Relaxed structures from a DFT study of these cases:
- acetylacetone (enol) adsorbed on amorphous TiO2 with 4.1 OH per nm²
- the reaction Hacac → acac* + H* (by O-H scission; Hacac = acetylacetone (enol)) on amorphous TiO2 with 4.1 OH per nm²
- the reaction OH* + Hacac → acac* + H2O (Hacac = acetylacetone (enol)) on amorphous TiO2 with 4.1 OH per nm²

They can include metastable forms and reference structures, such as a clean host or a free molecule. Learned potentials proposed many of the starting structures, and made any amorphous part.

A slab (C5H14O77Ti36), relaxed in r2SCAN+rVV10 with the first 47 atoms held:
132
Lattice="13 0 0 -6.5 11.2583 0 0 0 32.5" pbc="T T F"
O 7.145 3.862 6
O -3.152 5.491 6.403
O 4.19 3.112 6.476
O 3.922 0.177 6.751
Ti 8.773 4.061 6.781
O -2.293 8.465 6.923
O 9.6 2.466 7.042
Ti 5.65 3.967 7.069
Ti -2.344 6.75 7.476
Ti 3.905 1.723 7.724
O 5.365 5.664 7.66
Ti -2.189 10.043 7.885
O -0.652 6.258 7.987
Ti 9.406 1.253 8.396
O 8.118 4.448 8.43
O 4.618 8.38 8.356
O 4.009 11.092 8.418
O 5.609 2.754 8.466
O 7.615 0.843 8.588
O 2.293 1.978 8.579
O -0.467 9.516 8.633
O -3.709 9.711 8.83
Ti 5.281 6.845 9.042
O 4.681 0.531 9.054
O -3.212 6.684 9.059
O 7.301 7.459 9.077
O 1.489 4.777 9.332
O 6.505 10.214 9.358
Ti 4.756 9.804 9.48
Ti 6.247 1.338 9.596
Ti 8.244 5.801 9.605
Ti 0.102 5.889 9.558
Ti -5.104 9.102 9.731
O 9.808 2.031 9.945
O 3.756 6.204 9.909
Ti 1.299 1.832 10.098
Ti 0.307 9.35 10.187
O 2.165 9.78 10.227
O -0.526 1.768 10.281
O 6.402 5.481 10.282
O 0.693 7.411 10.531
Ti 2.87 4.807 10.566
O -1.097 5.112 10.661
O 4.293 3.589 10.766
O 5.373 8.192 10.752
O -0.17 11.157 10.923
O 1.778 0.325 10.963
O 6.776 2.562 11.083
Ti 10.991 1.433 11.206
O 8.892 5.029 11.151
O -1.409 8.99 11.229
O 1.808 3.083 11.345
O 4.373 10.728 11.283
Ti 5.81 4.256 11.44
O -4.397 8.797 11.436
Ti -2.461 4.96 11.834
Ti 2.655 10.136 11.953
O 10.694 3.07 12.145
O 1.982 5.53 12.095
O 8.76 0.719 12.161
Ti 1.523 7.302 12.261
Ti -2.823 8.586 12.319
O 4.703 5.594 12.366
Ti 5.079 7.52 12.371
O 3.121 8.151 12.364
O 0.911 9.327 12.369
O -2.487 6.77 12.508
Ti -0.747 10.398 12.63
Ti 2.145 0.071 12.733
Ti 7.444 1.831 12.693
O -2.683 10.613 12.76
O 6.796 7.038 12.982
O 11.898 1.204 13.094
Ti 1.88 3.374 13.214
O 6.327 3.883 13.32
O 6.27 0.706 13.49
O 5.417 9.021 13.472
O 2.151 1.636 13.6
O -5.586 10.361 13.636
O -2.216 4.777 13.791
O 0.437 6.793 13.776
Ti -1.442 3.021 13.868
O 0.276 3.721 13.942
H 0.311 5.84 13.935
O -1.175 9.002 13.866
O -3.809 8.198 14.048
Ti 7.312 8.423 14.004
Ti 5.295 10.828 13.973
O 8.372 2.592 14.136
O 3.251 4.031 14.228
Ti 4.787 4.94 14.184
O 3.456 10.605 14.154
Ti -2.989 6.455 14.411
O 4.39 6.684 14.65
O 8.469 5.629 14.986
O 1.285 9.076 15.012
H 7.06 0.423 15.079
Ti 7.485 4.144 15.06
Ti -0.273 8.081 15.165
O 10.808 2.459 15.372
O -1.783 6.968 15.583
O 7.801 0.423 15.712
O 5.86 4.629 15.69
O 6.729 8.184 15.702
O 5.796 11.159 15.703
Ti 9.089 1.889 15.813
Ti 2.545 10.062 15.813
Ti 5.022 7.593 16.106
H 6.38 10.507 16.115
O 3.918 8.965 16.385
O 8.216 3.243 16.545
H 2.291 4.94 16.589
O 0.697 7.053 16.609
H 10.871 0.384 16.709
O -0.831 9.375 16.732
O 9.901 0.436 16.836
H 0.032 9.503 17.229
H -1.466 8.962 17.326
H 5.416 5.671 17.411
H 0.822 4.603 17.485
C 1.756 5.169 17.516
C 1.448 6.635 17.531
O 5.011 6.538 17.578
O 1.584 9.608 17.634
H 2.363 4.857 18.361
C 2.01 7.45 18.539
C 2.097 8.835 18.54
H 3.664 10.112 19.129
H 2.56 6.934 19.312
C 2.87 9.535 19.608
H 2.22 10.261 20.103
H 3.294 8.853 20.341

A slab (C5H12O76Ti36), relaxed in r2SCAN+rVV10 with the first 47 atoms held:
129
Lattice="13 0 0 -6.5 11.2583 0 0 0 32.5" pbc="T T F"
O 7.145 3.862 6
O -3.152 5.491 6.403
O 4.19 3.112 6.476
O 3.922 0.177 6.751
Ti 8.773 4.061 6.781
O -2.293 8.465 6.923
O 9.6 2.466 7.042
Ti 5.65 3.967 7.07
Ti -2.344 6.75 7.476
Ti 3.905 1.723 7.724
O 5.365 5.664 7.66
Ti -2.189 10.043 7.885
O -0.652 6.258 7.987
Ti 9.406 1.253 8.396
O 8.118 4.448 8.43
O 4.618 8.38 8.356
O 4.009 11.092 8.418
O 5.609 2.754 8.466
O 7.615 0.843 8.588
O 2.293 1.978 8.579
O -0.467 9.516 8.633
O -3.709 9.711 8.83
Ti 5.281 6.845 9.042
O 4.681 0.531 9.054
O -3.212 6.684 9.059
O 7.301 7.459 9.077
O 1.489 4.777 9.332
O 6.505 10.214 9.358
Ti 4.756 9.804 9.48
Ti 6.247 1.338 9.596
Ti 8.244 5.801 9.605
Ti 0.102 5.889 9.558
Ti -5.104 9.102 9.731
O 9.808 2.031 9.946
O 3.756 6.204 9.909
Ti 1.299 1.832 10.098
Ti 0.307 9.35 10.187
O 2.165 9.78 10.227
O -0.526 1.768 10.281
O 6.402 5.481 10.282
O 0.693 7.411 10.531
Ti 2.87 4.807 10.566
O -1.097 5.112 10.661
O 4.293 3.589 10.766
O 5.373 8.192 10.752
O -0.17 11.157 10.923
O 1.778 0.325 10.963
O 6.776 2.567 11.079
Ti 10.991 1.438 11.209
O 8.89 5.041 11.157
O -1.404 8.992 11.25
O 1.811 3.083 11.347
O 4.371 10.729 11.29
Ti 5.809 4.256 11.439
O -4.395 8.794 11.433
Ti -2.462 4.969 11.837
Ti 2.649 10.162 11.962
O 8.755 0.735 12.149
O 10.694 3.082 12.14
O 1.988 5.531 12.089
Ti 1.551 7.309 12.232
O 3.132 8.147 12.347
Ti -2.833 8.591 12.331
O 4.707 5.592 12.366
Ti 5.09 7.515 12.371
O 0.917 9.315 12.38
O -2.479 6.778 12.52
Ti -0.748 10.386 12.643
Ti 2.136 0.068 12.738
Ti 7.435 1.845 12.695
O -2.688 10.611 12.772
O 6.801 7.042 12.986
O 11.881 1.212 13.095
Ti 1.876 3.366 13.214
O 6.325 3.874 13.317
O 6.265 0.711 13.485
O 5.409 9.015 13.478
O 2.124 1.632 13.612
O -5.587 10.355 13.636
O -2.229 4.783 13.795
O 0.463 6.73 13.768
Ti -1.444 3.025 13.863
O 0.27 3.759 13.924
H 0.314 5.768 13.881
O -1.17 9.007 13.899
Ti 7.299 8.43 14.02
Ti 5.233 10.82 13.969
O 8.379 2.607 14.128
O -3.818 8.2 14.051
O 3.421 10.597 14.134
O 3.246 4.025 14.223
Ti 4.781 4.937 14.184
Ti -3.001 6.463 14.418
O 4.374 6.679 14.643
H 7.061 0.452 15.048
O 8.46 5.64 14.991
O 1.218 9.1 15.035
Ti 7.483 4.149 15.061
Ti -0.218 7.959 15.086
O 10.813 2.473 15.371
O -1.783 6.993 15.578
O 7.791 0.455 15.694
O 5.854 4.63 15.686
O 6.706 8.179 15.71
O 5.758 11.151 15.694
Ti 9.093 1.9 15.807
Ti 2.474 10.065 15.895
Ti 4.993 7.597 16.101
H 6.388 10.539 16.097
O 3.874 8.961 16.363
O 8.216 3.253 16.54
H 2.132 5.049 16.618
H 10.864 0.372 16.689
O 0.607 7.196 16.687
O 9.895 0.45 16.83
H 5.375 5.675 17.416
H 0.693 4.733 17.575
C 1.638 5.282 17.566
O 4.954 6.537 17.567
C 1.365 6.752 17.608
O 1.613 9.664 17.628
H 2.276 4.957 18.384
C 1.914 7.547 18.619
C 1.971 8.942 18.62
H 2.404 7.032 19.433
H 3.387 10.256 19.472
C 2.52 9.677 19.799
H 1.775 10.4 20.139
H 2.796 9.017 20.617

A slab (H6O75Ti36), relaxed in r2SCAN+rVV10 with the first 47 atoms held:
117
Lattice="13 0 0 -6.5 11.2583 0 0 0 32.5" pbc="T T F"
O 7.145 3.862 6
O -3.152 5.491 6.403
O 4.19 3.112 6.476
O 3.922 0.177 6.751
Ti 8.773 4.061 6.781
O -2.293 8.465 6.923
O 9.6 2.466 7.042
Ti 5.65 3.967 7.07
Ti -2.344 6.75 7.476
Ti 3.905 1.723 7.724
O 5.365 5.664 7.66
Ti -2.189 10.043 7.885
O -0.652 6.258 7.987
Ti 9.406 1.253 8.396
O 8.118 4.448 8.43
O 4.618 8.38 8.356
O 4.009 11.092 8.418
O 5.609 2.754 8.466
O 7.615 0.843 8.588
O 2.293 1.978 8.579
O -0.467 9.516 8.633
O -3.709 9.711 8.83
Ti 5.281 6.845 9.042
O 4.681 0.531 9.054
O -3.212 6.684 9.059
O 7.301 7.459 9.077
O 1.489 4.777 9.332
O 6.505 10.214 9.358
Ti 4.756 9.804 9.48
Ti 6.247 1.338 9.596
Ti 8.244 5.801 9.605
Ti 0.101 5.889 9.558
Ti -5.105 9.102 9.731
O 9.809 2.031 9.945
O 3.756 6.204 9.909
Ti 1.299 1.832 10.098
Ti 0.307 9.35 10.187
O 2.165 9.78 10.227
O -0.526 1.768 10.281
O 6.402 5.481 10.282
O 0.693 7.411 10.531
Ti 2.87 4.807 10.566
O -1.097 5.112 10.661
O 4.293 3.589 10.766
O 5.373 8.192 10.752
O -0.17 11.157 10.923
O 1.778 0.325 10.963
O 6.782 2.569 11.073
Ti 10.989 1.425 11.197
O 8.904 5.04 11.155
O 1.807 3.081 11.343
O -1.385 8.982 11.266
O 4.386 10.726 11.274
Ti 5.808 4.258 11.444
O -4.388 8.754 11.431
Ti -2.452 4.951 11.838
Ti 2.662 10.13 11.959
O 10.704 3.056 12.148
O 1.96 5.519 12.1
O 8.767 0.723 12.162
Ti 1.508 7.296 12.298
Ti -2.829 8.579 12.327
O 4.686 5.589 12.363
Ti 5.071 7.503 12.361
O 3.123 8.132 12.358
O 0.93 9.358 12.429
O -2.44 6.765 12.53
Ti -0.752 10.43 12.619
Ti 2.148 0.088 12.731
Ti 7.455 1.849 12.684
O -2.699 10.617 12.719
O 6.797 6.989 12.992
O 11.913 1.183 13.089
Ti 1.873 3.394 13.215
O 6.337 3.894 13.315
O 6.252 0.749 13.466
O 5.457 8.989 13.451
O 2.159 1.647 13.592
O -5.584 10.343 13.622
O -2.22 4.748 13.794
Ti -1.455 3 13.883
O 0.259 3.676 13.949
O 0.494 6.897 13.857
O -1.18 9.147 13.94
Ti 5.406 10.802 13.919
H 0.253 5.963 13.974
Ti 7.325 8.367 14.005
O 3.476 10.488 14.023
O 8.381 2.607 14.131
O -3.777 8.183 14.061
O 3.254 4.034 14.217
Ti 4.782 4.957 14.19
Ti -2.925 6.438 14.429
O 4.383 6.699 14.655
H 7.07 0.37 15.02
O 8.525 5.622 15.01
Ti 7.495 4.163 15.056
Ti -0.39 8.292 15.306
O 10.783 2.405 15.379
O 1.383 8.87 15.387
O 7.857 0.346 15.594
O -1.634 6.864 15.55
Ti 2.694 10.046 15.641
O 5.88 4.67 15.679
O 6.728 8.145 15.694
O 5.782 11.108 15.664
Ti 9.057 1.872 15.804
Ti 5.018 7.569 16.14
H 6.269 10.411 16.13
O 3.967 8.99 16.436
O 8.176 3.213 16.537
O 9.819 0.348 16.826
O -0.887 9.172 16.81
H 10.79 0.331 16.866
H -1.723 9.03 17.262
H 5.364 5.652 17.526
O 5.003 6.545 17.615

A slab (C5H12O76Ti36), relaxed in r2SCAN+rVV10 with the first 47 atoms held:
129
Lattice="13 0 0 -6.5 11.2583 0 0 0 32.5" pbc="T T F"
O 7.145 3.862 6
O -3.152 5.491 6.403
O 4.19 3.112 6.476
O 3.922 0.177 6.751
Ti 8.773 4.061 6.781
O -2.293 8.465 6.923
O 9.6 2.466 7.042
Ti 5.65 3.967 7.07
Ti -2.344 6.75 7.476
Ti 3.905 1.723 7.724
O 5.365 5.664 7.66
Ti -2.189 10.043 7.885
O -0.652 6.258 7.987
Ti 9.406 1.253 8.396
O 8.118 4.448 8.43
O 4.618 8.38 8.356
O 4.009 11.092 8.418
O 5.609 2.754 8.466
O 7.615 0.843 8.588
O 2.293 1.978 8.579
O -0.467 9.516 8.633
O -3.709 9.711 8.83
Ti 5.281 6.845 9.042
O 4.681 0.531 9.054
O -3.212 6.684 9.059
O 7.301 7.459 9.077
O 1.489 4.777 9.332
O 6.505 10.214 9.358
Ti 4.756 9.804 9.48
Ti 6.247 1.338 9.596
Ti 8.244 5.801 9.605
Ti 0.101 5.889 9.558
Ti -5.105 9.102 9.731
O 9.809 2.031 9.945
O 3.756 6.204 9.909
Ti 1.299 1.832 10.098
Ti 0.307 9.35 10.187
O 2.165 9.78 10.227
O -0.526 1.768 10.281
O 6.402 5.481 10.282
O 0.693 7.411 10.531
Ti 2.87 4.807 10.566
O -1.097 5.112 10.661
O 4.293 3.589 10.766
O 5.373 8.192 10.752
O -0.17 11.157 10.923
O 1.778 0.325 10.963
O 6.776 2.567 11.079
Ti 10.991 1.438 11.209
O 8.891 5.04 11.157
O -1.403 8.992 11.249
O 1.81 3.082 11.347
O 4.371 10.729 11.29
Ti 5.809 4.256 11.439
O -4.395 8.795 11.433
Ti -2.462 4.969 11.837
Ti 2.649 10.162 11.961
O 8.755 0.736 12.148
O 10.694 3.082 12.14
O 1.988 5.531 12.09
Ti 1.551 7.309 12.232
O 3.132 8.148 12.347
Ti -2.833 8.592 12.331
O 4.707 5.592 12.366
Ti 5.09 7.515 12.371
O 0.917 9.315 12.38
O -2.479 6.778 12.52
Ti -0.747 10.386 12.643
Ti 2.136 0.067 12.738
Ti 7.435 1.845 12.695
O -2.687 10.611 12.772
O 6.801 7.042 12.986
O 11.881 1.212 13.095
Ti 1.876 3.366 13.214
O 6.325 3.874 13.317
O 6.266 0.711 13.485
O 5.409 9.015 13.478
O 2.125 1.632 13.612
O -5.587 10.355 13.636
O -2.228 4.783 13.795
O 0.463 6.731 13.769
Ti -1.444 3.025 13.863
O 0.27 3.758 13.925
H 0.315 5.768 13.881
O -1.17 9.007 13.899
Ti 7.299 8.43 14.02
Ti 5.233 10.82 13.969
O 8.379 2.607 14.128
O -3.817 8.2 14.051
O 3.421 10.598 14.135
O 3.247 4.024 14.224
Ti 4.781 4.937 14.183
Ti -3.001 6.463 14.418
O 4.375 6.679 14.642
H 7.061 0.452 15.048
O 8.46 5.64 14.991
O 1.217 9.101 15.036
Ti 7.483 4.149 15.061
Ti -0.218 7.96 15.086
O 10.813 2.473 15.371
O -1.783 6.994 15.579
O 7.791 0.455 15.694
O 5.855 4.63 15.686
O 6.706 8.179 15.71
O 5.758 11.151 15.694
Ti 9.093 1.9 15.807
Ti 2.474 10.065 15.895
Ti 4.993 7.597 16.1
H 6.388 10.539 16.097
O 3.874 8.961 16.362
O 8.216 3.253 16.54
H 2.133 5.049 16.619
H 10.864 0.372 16.689
O 0.607 7.196 16.687
O 9.895 0.45 16.83
H 5.375 5.676 17.416
H 0.693 4.733 17.572
C 1.638 5.281 17.566
O 4.954 6.537 17.567
C 1.365 6.752 17.607
O 1.613 9.663 17.628
H 2.273 4.956 18.386
C 1.915 7.547 18.619
C 1.971 8.941 18.62
H 2.405 7.031 19.432
H 3.386 10.257 19.471
C 2.521 9.677 19.799
H 1.776 10.398 20.142
H 2.8 9.017 20.616

A slab (C5H12O76Ti36), relaxed in r2SCAN+rVV10 with the first 47 atoms held:
129
Lattice="13 0 0 -6.5 11.2583 0 0 0 32.5" pbc="T T F"
O 7.145 3.862 6
O -3.152 5.491 6.403
O 4.19 3.112 6.476
O 3.922 0.177 6.751
Ti 8.773 4.061 6.781
O -2.293 8.465 6.923
O 9.6 2.466 7.042
Ti 5.65 3.967 7.069
Ti -2.344 6.75 7.476
Ti 3.905 1.723 7.724
O 5.365 5.664 7.66
Ti -2.189 10.043 7.885
O -0.652 6.258 7.987
Ti 9.406 1.253 8.396
O 8.118 4.448 8.43
O 4.618 8.38 8.356
O 4.009 11.092 8.418
O 5.609 2.754 8.466
O 7.615 0.843 8.588
O 2.293 1.978 8.579
O -0.467 9.516 8.633
O -3.709 9.711 8.83
Ti 5.281 6.845 9.042
O 4.681 0.531 9.054
O -3.212 6.684 9.059
O 7.301 7.459 9.077
O 1.489 4.777 9.332
O 6.505 10.214 9.358
Ti 4.756 9.804 9.48
Ti 6.247 1.338 9.596
Ti 8.244 5.801 9.605
Ti 0.102 5.889 9.558
Ti -5.104 9.102 9.731
O 9.808 2.031 9.945
O 3.756 6.204 9.909
Ti 1.299 1.832 10.098
Ti 0.307 9.35 10.187
O 2.165 9.78 10.227
O -0.526 1.768 10.281
O 6.402 5.481 10.282
O 0.693 7.411 10.531
Ti 2.87 4.807 10.566
O -1.097 5.112 10.661
O 4.293 3.589 10.766
O 5.373 8.192 10.752
O -0.17 11.157 10.923
O 1.778 0.325 10.963
O 6.784 2.57 11.069
Ti 10.991 1.418 11.199
O 8.89 5.037 11.155
O 1.809 3.082 11.347
O -1.386 8.983 11.275
O 4.374 10.717 11.28
Ti 5.809 4.259 11.441
O -4.398 8.75 11.431
Ti -2.46 4.943 11.825
Ti 2.656 10.132 11.971
O 10.697 3.054 12.131
O 1.97 5.532 12.097
O 8.76 0.717 12.164
Ti 1.518 7.303 12.285
Ti -2.844 8.574 12.319
O 4.7 5.594 12.359
Ti 5.088 7.513 12.373
O 3.122 8.143 12.361
O 0.913 9.354 12.414
O -2.447 6.765 12.511
Ti -0.759 10.447 12.601
Ti 2.142 0.087 12.74
Ti 7.459 1.856 12.681
O -2.694 10.602 12.736
O 6.814 7.014 12.98
O 11.898 1.18 13.084
Ti 1.882 3.385 13.219
O 6.333 3.889 13.317
O 6.243 0.758 13.456
O 5.459 9.001 13.47
O 2.162 1.645 13.608
O -5.554 10.341 13.637
O -2.206 4.751 13.763
O 0.434 6.849 13.812
Ti -1.439 2.985 13.855
O 0.269 3.693 13.937
H 0.169 5.917 13.898
Ti 7.346 8.396 13.998
O -1.154 9.168 13.992
Ti 5.294 10.801 13.969
O 8.391 2.62 14.108
O -3.755 8.177 14.058
O 3.467 10.537 14.122
O 3.263 4.033 14.22
Ti 4.793 4.952 14.182
Ti -2.917 6.42 14.411
O 4.395 6.7 14.628
H 7.087 0.377 14.982
O 8.549 5.606 15.019
Ti 7.504 4.155 15.06
Ti -0.328 8.201 15.198
O 1.436 8.787 15.189
O 10.793 2.445 15.356
O -1.606 6.814 15.529
O 7.854 0.351 15.582
O 5.893 4.702 15.68
O 6.786 8.125 15.692
O 5.809 11.167 15.683
Ti 9.078 1.854 15.78
Ti 2.595 9.987 15.848
Ti 5.07 7.555 16.101
H 6.376 10.52 16.124
O 4.052 8.981 16.379
O 8.174 3.19 16.525
H 10.876 0.394 16.706
O 9.904 0.431 16.81
O -0.765 8.983 16.878
H 5.325 5.68 17.545
O 4.975 6.578 17.628
O 1.715 9.702 17.619
H -2.535 7.299 17.889
C -0.865 8.578 18.105
H -2.934 8.945 18.339
C -2.226 8.134 18.523
C 1.509 9.011 18.646
H 3.3 7.959 19.02
C 0.213 8.537 18.972
C 2.673 8.699 19.53
H -2.265 7.841 19.569
H 3.283 9.594 19.659
H 0.059 8.104 19.95
H 2.37 8.297 20.494

A slab (C5H14O77Ti36), relaxed in r2SCAN+rVV10 with the first 47 atoms held:
132
Lattice="13 0 0 -6.5 11.2583 0 0 0 32.5" pbc="T T F"
O 7.145 3.862 6
O -3.152 5.491 6.403
O 4.19 3.112 6.476
O 3.922 0.177 6.751
Ti 8.773 4.061 6.781
O -2.293 8.465 6.923
O 9.6 2.466 7.042
Ti 5.65 3.967 7.07
Ti -2.344 6.75 7.476
Ti 3.905 1.723 7.724
O 5.365 5.664 7.66
Ti -2.189 10.043 7.885
O -0.652 6.258 7.987
Ti 9.406 1.253 8.396
O 8.118 4.448 8.43
O 4.618 8.38 8.356
O 4.009 11.092 8.418
O 5.609 2.754 8.466
O 7.615 0.843 8.588
O 2.293 1.978 8.579
O -0.467 9.516 8.633
O -3.709 9.711 8.83
Ti 5.281 6.845 9.042
O 4.681 0.531 9.054
O -3.212 6.684 9.059
O 7.301 7.459 9.077
O 1.489 4.777 9.332
O 6.505 10.214 9.358
Ti 4.756 9.804 9.48
Ti 6.247 1.338 9.596
Ti 8.244 5.801 9.605
Ti 0.101 5.889 9.558
Ti -5.105 9.102 9.731
O 9.809 2.031 9.945
O 3.756 6.204 9.909
Ti 1.299 1.832 10.098
Ti 0.307 9.35 10.187
O 2.165 9.78 10.227
O -0.526 1.768 10.281
O 6.402 5.481 10.282
O 0.693 7.411 10.531
Ti 2.87 4.807 10.566
O -1.097 5.112 10.661
O 4.293 3.589 10.766
O 5.373 8.192 10.752
O -0.17 11.157 10.923
O 1.778 0.325 10.963
O 6.777 2.564 11.085
O 8.894 5.026 11.15
Ti 10.989 1.429 11.201
O -1.4 8.986 11.245
O 1.806 3.083 11.345
O 4.382 10.727 11.278
Ti 5.809 4.257 11.442
O -4.398 8.787 11.435
Ti -2.459 4.956 11.832
Ti 2.663 10.125 11.95
O 10.699 3.063 12.146
O 1.977 5.524 12.099
O 8.769 0.716 12.161
Ti 1.51 7.298 12.276
Ti -2.827 8.584 12.321
O 4.694 5.593 12.365
Ti 5.069 7.515 12.366
O 3.123 8.147 12.365
O 0.92 9.333 12.384
O -2.486 6.767 12.507
Ti -0.742 10.39 12.643
Ti 2.152 0.078 12.73
Ti 7.45 1.822 12.688
O -2.688 10.611 12.752
O 6.791 7.02 12.986
O 11.916 1.2 13.091
Ti 1.877 3.383 13.214
O 6.322 3.892 13.324
O 6.272 0.708 13.489
O 5.43 9.014 13.463
O 2.158 1.64 13.594
O -5.591 10.36 13.628
O -2.223 4.767 13.789
O 0.422 6.832 13.772
Ti -1.447 3.022 13.873
O -1.166 9.047 13.906
Ti 5.368 10.827 13.946
O 0.273 3.703 13.954
H 0.321 5.884 13.968
O -3.807 8.199 14.047
Ti 7.312 8.403 14
O 8.367 2.592 14.137
O 3.479 10.576 14.099
O 3.247 4.033 14.229
Ti 4.779 4.947 14.186
Ti -2.987 6.448 14.407
O 4.382 6.692 14.651
O 8.468 5.625 14.985
H 7.064 0.398 15.082
Ti 7.474 4.148 15.057
O 1.337 9.027 15.081
Ti -0.31 8.136 15.253
O 10.802 2.448 15.374
O -1.776 6.933 15.571
O 7.828 0.397 15.687
O 5.855 4.643 15.694
O 6.725 8.177 15.7
Ti 2.621 10.079 15.699
O 5.807 11.144 15.69
Ti 9.078 1.893 15.812
Ti 5.018 7.59 16.111
H 6.341 10.461 16.12
O 3.931 8.971 16.406
O 8.198 3.238 16.546
O 0.742 6.841 16.518
H 10.863 0.386 16.729
O 9.891 0.415 16.826
O -0.717 9.176 16.809
H 1.146 4.44 16.884
H 2.788 4.863 17.431
H 5.437 5.685 17.431
H -1.437 8.85 17.357
H 0.542 9.299 17.415
C 1.404 6.469 17.507
C 1.718 5.005 17.616
O 5.005 6.539 17.591
O 1.516 9.552 17.751
C 1.968 7.312 18.518
C 2.116 8.672 18.548
H 1.52 4.638 18.625
H 3.664 10.036 18.956
H 2.544 6.781 19.264
C 3.045 9.326 19.507
H 3.671 8.608 20.028
H 2.467 9.911 20.228

A slab (H6O75Ti36), relaxed in r2SCAN+rVV10 with the first 47 atoms held:
117
Lattice="13 0 0 -6.5 11.2583 0 0 0 32.5" pbc="T T F"
O 7.145 3.862 6
O -3.152 5.491 6.403
O 4.19 3.112 6.476
O 3.922 0.177 6.751
Ti 8.773 4.061 6.781
O -2.293 8.465 6.923
O 9.6 2.466 7.042
Ti 5.65 3.967 7.07
Ti -2.344 6.75 7.476
Ti 3.905 1.723 7.724
O 5.365 5.664 7.66
Ti -2.189 10.043 7.885
O -0.652 6.258 7.987
Ti 9.406 1.253 8.396
O 8.118 4.448 8.43
O 4.618 8.38 8.356
O 4.009 11.092 8.418
O 5.609 2.754 8.466
O 7.615 0.843 8.588
O 2.293 1.978 8.579
O -0.467 9.516 8.633
O -3.709 9.711 8.83
Ti 5.281 6.845 9.042
O 4.681 0.531 9.054
O -3.212 6.684 9.059
O 7.301 7.459 9.077
O 1.489 4.777 9.332
O 6.505 10.214 9.358
Ti 4.756 9.804 9.48
Ti 6.247 1.338 9.596
Ti 8.244 5.801 9.605
Ti 0.101 5.889 9.558
Ti -5.105 9.102 9.731
O 9.809 2.031 9.945
O 3.756 6.204 9.909
Ti 1.299 1.832 10.098
Ti 0.307 9.35 10.187
O 2.165 9.78 10.227
O -0.526 1.768 10.281
O 6.402 5.481 10.282
O 0.693 7.411 10.531
Ti 2.87 4.807 10.566
O -1.097 5.112 10.661
O 4.293 3.589 10.766
O 5.373 8.192 10.752
O -0.17 11.157 10.923
O 1.778 0.325 10.963
O 6.781 2.569 11.074
Ti 10.989 1.424 11.197
O 8.903 5.038 11.155
O 1.807 3.08 11.344
O -1.388 8.984 11.259
O 4.386 10.726 11.275
Ti 5.808 4.258 11.444
O -4.387 8.758 11.432
Ti -2.453 4.95 11.837
Ti 2.66 10.13 11.96
O 10.704 3.055 12.148
O 1.959 5.519 12.099
O 8.766 0.723 12.162
Ti 1.507 7.296 12.299
Ti -2.825 8.579 12.327
O 4.685 5.587 12.363
Ti 5.069 7.502 12.361
O 3.122 8.131 12.359
O 0.93 9.359 12.43
O -2.442 6.763 12.528
Ti -0.754 10.433 12.616
Ti 2.145 0.086 12.73
Ti 7.455 1.849 12.685
O -2.698 10.622 12.718
O 6.795 6.987 12.993
O 11.91 1.182 13.091
Ti 1.871 3.391 13.216
O 6.337 3.895 13.316
O 6.251 0.748 13.466
O 5.454 8.986 13.453
O 2.154 1.644 13.593
O -5.588 10.341 13.62
O -2.222 4.747 13.794
Ti -1.456 3 13.884
O 0.258 3.675 13.95
O 0.496 6.901 13.859
O -1.189 9.132 13.92
Ti 5.404 10.8 13.918
H 0.261 5.966 13.982
Ti 7.324 8.365 14.004
O 3.47 10.485 14.022
O 8.381 2.607 14.131
O -3.779 8.181 14.061
O 3.254 4.03 14.217
Ti 4.781 4.954 14.191
Ti -2.926 6.437 14.428
O 4.381 6.696 14.656
H 7.068 0.371 15.023
O 8.525 5.623 15.013
Ti 7.495 4.164 15.057
Ti -0.404 8.299 15.303
O 10.783 2.404 15.38
O 1.369 8.875 15.407
O -1.635 6.862 15.549
O 7.856 0.347 15.595
Ti 2.691 10.045 15.641
O 5.879 4.672 15.68
O 6.73 8.144 15.695
O 5.78 11.105 15.664
Ti 9.056 1.872 15.804
Ti 5.021 7.567 16.139
H 6.263 10.406 16.129
O 3.97 8.99 16.43
O 8.175 3.212 16.538
O 9.819 0.345 16.825
O -0.948 9.2 16.778
H 10.79 0.327 16.865
H -1.812 9.075 17.181
H 5.367 5.66 17.546
O 5.004 6.554 17.622
